Relaxed surfaces of Mn4Li3As4 (P-42m)

Miller indices refer to the conventional cell with roughly a = 6.0 Å, c = 6.1 Å. A slab's termination, or an adsorbate's site, needn't be the most stable one. Unless it was free, the lattice is the bulk crystal's, which may come from another functional.

A (001) slab (16 As, 12 Li and 16 Mn atoms), relaxed in r2SCAN:
44
Lattice="5.8804 0 0 0 11.7608 0 0 0 26.5912" pbc="T T F"
Li 1.397 1.25 8.123
Li 1.406 7.313 8.138
Li 4.514 10.245 8.188
As 4.45 1.294 8.753
As 1.477 4.413 8.778
As 4.462 7.396 8.783
As 1.46 10.245 8.777
Mn 2.986 2.893 10.093
Mn 5.874 2.898 10.147
Mn 2.99 5.857 10.191
Mn 0.003 5.84 10.259
Mn 0.024 8.796 10.331
Mn 2.952 8.792 10.265
Mn 2.959 11.68 10.279
Mn 0.01 11.689 10.373
As 1.522 1.484 11.621
As 4.4 4.325 11.613
As 1.512 7.3 11.698
As 4.394 10.225 11.775
Li 5.879 2.86 13.25
Li 2.957 2.896 13.258
Li 3.016 5.833 13.28
Li 2.866 11.714 13.338
Li 0.005 8.74 13.368
Li 2.929 8.776 13.36
As 1.491 4.342 14.844
As 4.373 1.417 14.92
As 4.363 7.361 14.996
As 1.485 10.203 15.005
Mn 5.874 5.806 16.245
Mn 5.861 2.913 16.287
Mn 2.926 5.797 16.339
Mn 2.933 2.909 16.353
Mn 0.001 11.717 16.359
Mn 2.895 11.735 16.427
Mn 0.011 8.775 16.471
Mn 2.899 8.77 16.524
As 1.423 1.512 17.836
As 4.425 4.361 17.841
As 4.408 10.29 17.84
As 1.435 7.171 17.865
Li 1.372 4.362 18.43
Li 4.478 1.429 18.48
Li 4.488 7.128 18.495

A (001) slab (8 As, 6 Li and 8 Mn atoms, net moment 0.6 μB), relaxed in r2SCAN with the first 11 atoms held:
22
Lattice="5.8804 0 0 0 5.8804 0 0 0 24.9569" pbc="T T F"
As 4.402 1.478 10.027
As 1.478 4.402 10.027
Li 2.94 0 11.661
Li 0 2.94 11.661
Li 2.94 2.94 11.661
As 1.478 1.478 13.296
As 4.402 4.402 13.296
Mn 0 0 14.739
Mn 2.94 0 14.739
Mn 0 2.94 14.739
Mn 2.94 2.94 14.739
As 1.469 1.469 7.368
As 4.412 4.412 7.368
Mn 2.94 0 8.623
Mn 0 2.94 8.623
Mn 2.94 2.94 8.603
Mn 0 0 8.663
As 4.422 1.459 16.266
As 1.459 4.422 16.266
Li 2.94 2.94 17.511
Li 2.94 0 17.617
Li 0 2.94 17.617
